Relaxed structures from a DFT study of BF3 adsorbed on hydroxylated anatase TiO2(001), with 4.7 terminal OH per nm²

They can include metastable forms and reference structures, such as a clean host or a free molecule. Learned potentials proposed many of the starting structures, and made any amorphous part.

A slab (BF3H12O78Ti36), relaxed in r2SCAN+rVV10 with the first 63 atoms held:
130
Lattice="11.3252 0 0 0 11.3252 0 0 0 29" pbc="T T F"
H 8.209 0.358 5
H 1.219 0.565 5.51
H 5.074 3.08 5.616
O 7.602 0.597 5.709
H 11.316 2.146 5.725
O 0.296 0.587 5.818
O 3.492 0.589 5.821
H 3.692 1.567 5.768
H 7.426 2.144 5.76
O 11.254 3.138 5.788
O 4.137 3.077 5.883
O 7.269 3.125 5.881
O 0.017 5.879 6.621
O 3.733 5.895 6.627
O 7.56 5.909 6.598
O 11.28 9.149 6.622
O 3.805 9.166 6.598
O 7.571 9.197 6.658
Ti 11.31 4.165 7.205
Ti 3.755 10.856 7.22
Ti 7.536 10.867 7.233
Ti 3.772 4.221 7.28
Ti 7.527 4.213 7.252
Ti 11.322 10.812 7.269
Ti -0.001 7.499 7.414
Ti 3.772 7.538 7.405
Ti 7.549 7.511 7.417
O 9.453 11.131 7.65
O 5.666 11.151 7.643
O 1.909 3.917 7.657
O 9.411 4.004 7.693
O 5.644 4.198 7.778
O 5.663 7.532 7.775
O 9.434 7.519 7.785
O 1.884 7.566 7.78
O 1.871 10.9 7.752
O 3.765 3.738 9.233
O 7.541 3.722 9.218
O 11.323 3.737 9.187
O 7.551 11.246 9.197
O 11.315 11.25 9.237
O 3.781 11.277 9.204
O 3.774 7.502 9.328
O 7.546 7.479 9.333
O 11.324 7.494 9.337
Ti 1.874 3.714 9.639
Ti 9.431 3.734 9.633
Ti 5.655 11.305 9.639
Ti 9.438 11.298 9.65
Ti 5.659 3.75 9.663
Ti 1.887 7.501 9.727
Ti 5.658 7.518 9.728
Ti 9.437 7.51 9.728
Ti 1.89 11.271 9.658
O 1.877 1.839 10.058
O 5.665 1.846 10.059
O 9.434 1.844 10.06
O 1.883 5.615 10.093
O 5.657 5.631 10.125
O 9.435 5.617 10.103
O 1.894 9.389 10.119
O 5.66 9.404 10.093
O 9.427 9.398 10.096
O 1.868 11.284 11.647
O 5.679 11.295 11.626
O 9.433 11.295 11.639
O 1.879 3.713 11.671
O 5.657 3.722 11.693
O 9.435 3.721 11.678
O 1.887 7.502 11.687
O 5.658 7.524 11.686
O 9.431 7.512 11.68
Ti 1.875 9.402 12.037
Ti 5.671 9.418 12.027
Ti 9.432 9.416 12.03
Ti 1.861 1.845 12.093
Ti 5.685 1.851 12.096
Ti 9.436 1.868 12.103
Ti 1.873 5.593 12.109
Ti 5.665 5.607 12.119
Ti 9.43 5.606 12.122
O 3.773 9.406 12.424
O 7.549 9.378 12.43
O 11.32 9.366 12.431
O 3.772 1.787 12.512
O 7.561 1.811 12.541
O 11.311 1.804 12.54
O 3.769 5.609 12.535
O 11.323 5.59 12.547
O 7.539 5.595 12.553
O 1.886 1.681 14.048
O 5.659 1.658 14.048
O 1.896 5.896 14.045
O 9.43 5.943 14.034
O 1.888 9.448 13.988
O 5.658 9.476 13.979
O 9.435 9.461 13.983
O 9.441 1.75 14.114
O 5.639 5.93 14.053
Ti 3.775 9.442 14.325
Ti 11.319 9.399 14.35
Ti 3.773 1.434 14.45
Ti 7.549 9.413 14.354
Ti 7.56 1.439 14.546
Ti 11.319 1.437 14.546
Ti 3.764 6.124 14.478
Ti 7.546 6.082 14.53
Ti 11.314 6.068 14.525
O 0.006 7.792 15.138
O 3.782 7.794 15.1
O 7.533 7.805 15.143
O 0.01 11.094 15.103
O 3.759 11.117 15.082
O 7.55 11.093 15.116
H 3.686 3.585 15.902
O 3.738 5.018 15.947
O 7.532 5.016 15.906
O 11.305 4.996 15.895
O 3.753 2.556 15.961
O 0.145 2.434 16.083
O 7.409 2.455 16.054
H 0.023 4.014 16.066
H 7.512 4.027 16.058
H 6.742 2.144 16.701
H 0.734 2.139 16.793
H 4.167 5.165 16.802
F 5.245 1.398 17.378
B 4.079 2.165 17.43
F 3.004 1.462 17.899
F 4.295 3.359 18.085

A slab (BF3H12O78Ti36), relaxed in r2SCAN+rVV10 with the first 63 atoms held:
130
Lattice="11.3252 0 0 0 11.3252 0 0 0 29" pbc="T T F"
H 8.209 0.358 5
H 1.219 0.565 5.51
H 5.074 3.08 5.616
O 7.602 0.597 5.709
H 11.316 2.146 5.725
O 0.296 0.587 5.818
O 3.492 0.589 5.821
H 3.692 1.567 5.768
H 7.426 2.144 5.76
O 11.254 3.138 5.788
O 4.137 3.077 5.883
O 7.269 3.125 5.881
O 0.017 5.879 6.621
O 3.733 5.895 6.627
O 7.56 5.909 6.598
O 11.28 9.149 6.622
O 3.805 9.166 6.598
O 7.571 9.197 6.658
Ti 11.31 4.165 7.205
Ti 3.755 10.856 7.22
Ti 7.536 10.867 7.233
Ti 3.772 4.221 7.28
Ti 7.527 4.213 7.252
Ti 11.322 10.812 7.269
Ti -0.001 7.499 7.414
Ti 3.772 7.538 7.405
Ti 7.549 7.511 7.417
O 9.453 11.131 7.65
O 5.666 11.151 7.643
O 1.909 3.917 7.657
O 9.411 4.004 7.693
O 5.644 4.198 7.778
O 5.663 7.532 7.775
O 9.434 7.519 7.785
O 1.884 7.566 7.78
O 1.871 10.9 7.752
O 3.765 3.738 9.233
O 7.541 3.722 9.218
O 11.323 3.737 9.187
O 7.551 11.246 9.197
O 11.315 11.25 9.237
O 3.781 11.277 9.204
O 3.774 7.502 9.328
O 7.546 7.479 9.333
O 11.324 7.494 9.337
Ti 1.874 3.714 9.639
Ti 9.431 3.734 9.633
Ti 5.655 11.305 9.639
Ti 9.438 11.298 9.65
Ti 5.659 3.75 9.663
Ti 1.887 7.501 9.727
Ti 5.658 7.518 9.728
Ti 9.437 7.51 9.728
Ti 1.89 11.271 9.658
O 1.877 1.839 10.058
O 5.665 1.846 10.059
O 9.434 1.844 10.06
O 1.883 5.615 10.093
O 5.657 5.631 10.125
O 9.435 5.617 10.103
O 1.894 9.389 10.119
O 5.66 9.404 10.093
O 9.427 9.398 10.096
O 5.66 11.287 11.605
O 9.441 11.292 11.647
O 1.895 3.727 11.666
O 5.666 3.725 11.695
O 9.408 3.734 11.676
O 1.901 7.502 11.685
O 5.657 7.521 11.699
O 9.422 7.509 11.674
O 1.875 11.291 11.658
Ti 1.895 9.415 12.039
Ti 5.664 9.414 12.031
Ti 9.423 9.421 12.027
Ti 5.657 1.824 12.094
Ti 1.856 1.856 12.12
Ti 9.455 1.871 12.111
Ti 1.936 5.599 12.091
Ti 5.662 5.585 12.118
Ti 9.38 5.61 12.094
O 3.774 9.449 12.432
O 7.549 9.417 12.431
O 11.322 9.382 12.422
O 3.765 1.841 12.537
O 7.552 1.813 12.52
O 11.311 1.849 12.511
O 3.783 5.631 12.532
O 11.323 5.59 12.498
O 7.537 5.63 12.559
O 5.667 1.43 13.989
O 1.892 5.839 14.048
O 9.448 5.908 14.042
O 9.44 9.31 13.982
O 1.885 9.365 13.99
O 5.662 9.468 13.982
O 1.875 1.701 14.083
O 9.416 1.731 14.101
O 5.643 5.759 14.101
Ti 3.773 9.443 14.347
Ti 11.317 9.384 14.311
Ti 11.313 5.705 14.379
Ti 7.546 9.386 14.357
Ti 3.775 1.434 14.504
Ti 7.551 1.385 14.478
Ti 3.787 6.075 14.529
Ti 11.321 1.56 14.606
Ti 7.544 6.051 14.564
O 11.295 3.878 14.805
O 11.303 11.091 14.905
O 0.066 7.645 15.114
O 3.825 7.751 15.065
O 7.49 7.758 15.146
O 7.625 11.038 15.123
O 3.715 11.061 15.147
H 11.271 3.755 15.772
O 4.022 2.539 15.866
O 7.194 2.502 15.897
H 3.837 3.503 16.041
H 7.57 4.039 16.043
O 7.647 5.032 15.98
O 3.66 5.087 16.078
H 6.258 2.509 16.165
O -0.001 1.978 16.393
F 0.023 5.839 16.478
B 0.288 7.312 16.537
H 3.15 5.485 16.797
F 1.596 7.456 16.921
H 11.312 1.283 17.058
F 10.726 7.925 17.354

A slab (BF3H12O78Ti36), relaxed in r2SCAN+rVV10 with the first 63 atoms held:
130
Lattice="11.3252 0 0 0 11.3252 0 0 0 29" pbc="T T F"
H 8.209 0.358 5
H 1.219 0.565 5.51
H 5.074 3.08 5.616
O 7.602 0.597 5.709
H 11.316 2.146 5.725
O 0.296 0.587 5.818
O 3.492 0.589 5.821
H 3.692 1.567 5.768
H 7.426 2.144 5.76
O 11.254 3.138 5.788
O 4.137 3.077 5.883
O 7.269 3.125 5.881
O 0.017 5.879 6.621
O 3.733 5.895 6.627
O 7.56 5.909 6.598
O 11.28 9.149 6.622
O 3.805 9.166 6.598
O 7.571 9.197 6.658
Ti 11.31 4.165 7.205
Ti 3.755 10.856 7.22
Ti 7.536 10.867 7.233
Ti 3.772 4.221 7.28
Ti 7.527 4.213 7.252
Ti 11.322 10.812 7.269
Ti -0.001 7.499 7.414
Ti 3.772 7.538 7.405
Ti 7.549 7.511 7.417
O 9.453 11.131 7.65
O 5.666 11.151 7.643
O 1.909 3.917 7.657
O 9.411 4.004 7.693
O 5.644 4.198 7.778
O 5.663 7.532 7.775
O 9.434 7.519 7.785
O 1.884 7.566 7.78
O 1.871 10.9 7.752
O 3.765 3.738 9.233
O 7.541 3.722 9.218
O 11.323 3.737 9.187
O 7.551 11.246 9.197
O 11.315 11.25 9.237
O 3.781 11.277 9.204
O 3.774 7.502 9.328
O 7.546 7.479 9.333
O 11.324 7.494 9.337
Ti 1.874 3.714 9.639
Ti 9.431 3.734 9.633
Ti 5.655 11.305 9.639
Ti 9.438 11.298 9.65
Ti 5.659 3.75 9.663
Ti 1.887 7.501 9.727
Ti 5.658 7.518 9.728
Ti 9.437 7.51 9.728
Ti 1.89 11.271 9.658
O 1.877 1.839 10.058
O 5.665 1.846 10.059
O 9.434 1.844 10.06
O 1.883 5.615 10.093
O 5.657 5.631 10.125
O 9.435 5.617 10.103
O 1.894 9.389 10.119
O 5.66 9.404 10.093
O 9.427 9.398 10.096
O 1.863 11.285 11.646
O 5.676 11.294 11.627
O 9.432 11.295 11.64
O 1.88 3.713 11.673
O 5.66 3.722 11.692
O 9.431 3.721 11.678
O 1.886 7.503 11.686
O 5.656 7.523 11.686
O 9.435 7.512 11.68
Ti 1.871 9.404 12.037
Ti 5.667 9.416 12.027
Ti 9.433 9.416 12.03
Ti 1.856 1.845 12.095
Ti 5.681 1.85 12.094
Ti 9.431 1.869 12.103
Ti 1.877 5.595 12.111
Ti 5.669 5.605 12.117
Ti 9.437 5.606 12.122
O 3.77 9.407 12.424
O 7.547 9.375 12.428
O 11.317 9.369 12.433
O 3.769 1.787 12.511
O 7.555 1.805 12.541
O 11.305 1.81 12.541
O 0.003 5.588 12.549
O 3.773 5.608 12.536
O 7.544 5.596 12.552
O 1.882 1.663 14.048
O 5.655 1.672 14.046
O 1.902 5.914 14.045
O 9.438 5.943 14.034
O 1.885 9.463 13.988
O 5.655 9.461 13.979
O 9.431 9.461 13.983
O 9.427 1.751 14.116
O 5.645 5.916 14.051
Ti 3.769 9.443 14.325
Ti 7.547 9.405 14.348
Ti 3.767 1.435 14.448
Ti 11.317 9.407 14.355
Ti 7.548 1.44 14.547
Ti 11.307 1.438 14.547
Ti 3.776 6.126 14.478
Ti 7.554 6.076 14.528
Ti 11.321 6.076 14.528
O 0.008 7.797 15.143
O 3.759 7.795 15.101
O 7.536 7.8 15.139
O 3.777 11.117 15.082
O 7.535 11.096 15.107
O 11.319 11.091 15.113
H 3.853 3.59 15.898
O 0.009 5.009 15.904
O 3.807 5.02 15.947
O 7.559 5.002 15.896
O 3.79 2.56 15.955
O 0.138 2.449 16.058
O 7.386 2.439 16.081
H 0.032 4.021 16.059
H 7.513 4.021 16.066
H 0.808 2.139 16.703
H 6.788 2.147 16.785
H 3.402 5.17 16.812
F 2.316 1.4 17.388
B 3.482 2.167 17.427
F 4.564 1.463 17.881
F 3.277 3.359 18.088

A slab (BF3H12O78Ti36), relaxed in r2SCAN+rVV10 with the first 63 atoms held:
130
Lattice="11.3252 0 0 0 11.3252 0 0 0 29" pbc="T T F"
H 8.209 0.358 5
H 1.219 0.565 5.51
H 5.074 3.08 5.616
O 7.602 0.597 5.709
H 11.316 2.146 5.725
O 0.296 0.587 5.818
O 3.492 0.589 5.821
H 3.692 1.567 5.768
H 7.426 2.144 5.76
O 11.254 3.138 5.788
O 4.137 3.077 5.883
O 7.269 3.125 5.881
O 0.017 5.879 6.621
O 3.733 5.895 6.627
O 7.56 5.909 6.598
O 11.28 9.149 6.622
O 3.805 9.166 6.598
O 7.571 9.197 6.658
Ti 11.31 4.165 7.205
Ti 3.755 10.856 7.22
Ti 7.536 10.867 7.233
Ti 3.772 4.221 7.28
Ti 7.527 4.213 7.252
Ti 11.322 10.812 7.269
Ti -0.001 7.499 7.414
Ti 3.772 7.538 7.405
Ti 7.549 7.511 7.417
O 9.453 11.131 7.65
O 5.666 11.151 7.643
O 1.909 3.917 7.657
O 9.411 4.004 7.693
O 5.644 4.198 7.778
O 5.663 7.532 7.775
O 9.434 7.519 7.785
O 1.884 7.566 7.78
O 1.871 10.9 7.752
O 3.765 3.738 9.233
O 7.541 3.722 9.218
O 11.323 3.737 9.187
O 7.551 11.246 9.197
O 11.315 11.25 9.237
O 3.781 11.277 9.204
O 3.774 7.502 9.328
O 7.546 7.479 9.333
O 11.324 7.494 9.337
Ti 1.874 3.714 9.639
Ti 9.431 3.734 9.633
Ti 5.655 11.305 9.639
Ti 9.438 11.298 9.65
Ti 5.659 3.75 9.663
Ti 1.887 7.501 9.727
Ti 5.658 7.518 9.728
Ti 9.437 7.51 9.728
Ti 1.89 11.271 9.658
O 1.877 1.839 10.058
O 5.665 1.846 10.059
O 9.434 1.844 10.06
O 1.883 5.615 10.093
O 5.657 5.631 10.125
O 9.435 5.617 10.103
O 1.894 9.389 10.119
O 5.66 9.404 10.093
O 9.427 9.398 10.096
O 1.895 11.286 11.641
O 5.642 11.293 11.618
O 9.436 11.287 11.642
O 1.832 3.716 11.66
O 5.72 3.723 11.677
O 9.429 3.729 11.677
O 1.913 7.507 11.699
O 5.624 7.525 11.707
O 9.427 7.516 11.68
Ti 1.898 9.404 12.047
Ti 5.627 9.416 12.043
Ti 9.424 9.413 12.036
Ti 1.863 1.844 12.084
Ti 5.694 1.843 12.079
Ti 9.441 1.873 12.086
Ti 1.875 5.583 12.103
Ti 5.67 5.586 12.112
Ti 9.432 5.612 12.121
O 0.001 9.375 12.438
O 7.523 9.394 12.438
O 7.573 1.795 12.512
O 11.307 1.803 12.517
O 3.779 1.918 12.485
O 3.776 5.562 12.496
O 7.542 5.648 12.549
O 11.319 5.63 12.533
O 3.763 9.447 12.487
O 1.875 1.608 14.015
O 5.688 1.583 14.004
O 1.9 5.765 14.043
O 9.423 9.378 13.986
O 1.893 9.509 14.018
O 5.627 9.534 14.018
O 9.439 1.764 14.095
O 5.639 5.672 14.091
O 9.438 5.877 14.052
Ti 7.528 9.39 14.344
Ti 11.316 9.38 14.344
Ti 3.787 1.611 14.424
Ti 3.754 9.428 14.431
Ti 7.57 1.41 14.509
Ti 11.313 1.411 14.513
Ti 0 6.03 14.525
Ti 3.785 5.978 14.459
Ti 7.548 6.028 14.544
O 3.808 7.682 14.854
O 0.053 7.75 15.11
O 7.465 7.757 15.1
O 7.597 11.074 15.103
O 11.259 11.071 15.079
O 3.791 11.239 15.207
O 3.821 2.754 15.713
O 0.035 4.995 15.942
O 7.41 2.438 16.027
H 3.744 3.732 16.009
O 7.609 5.014 15.965
O 0.142 2.407 16.051
H 0.051 4.01 16.079
H 7.567 4.027 16.084
O 3.637 5.168 16.14
F 3.335 9.525 16.554
H 0.718 2.019 16.727
H 6.782 2.151 16.702
H 2.897 5.423 16.704
B 3.468 10.979 16.653
F 2.273 0.221 17.003
F 4.504 11.311 17.459
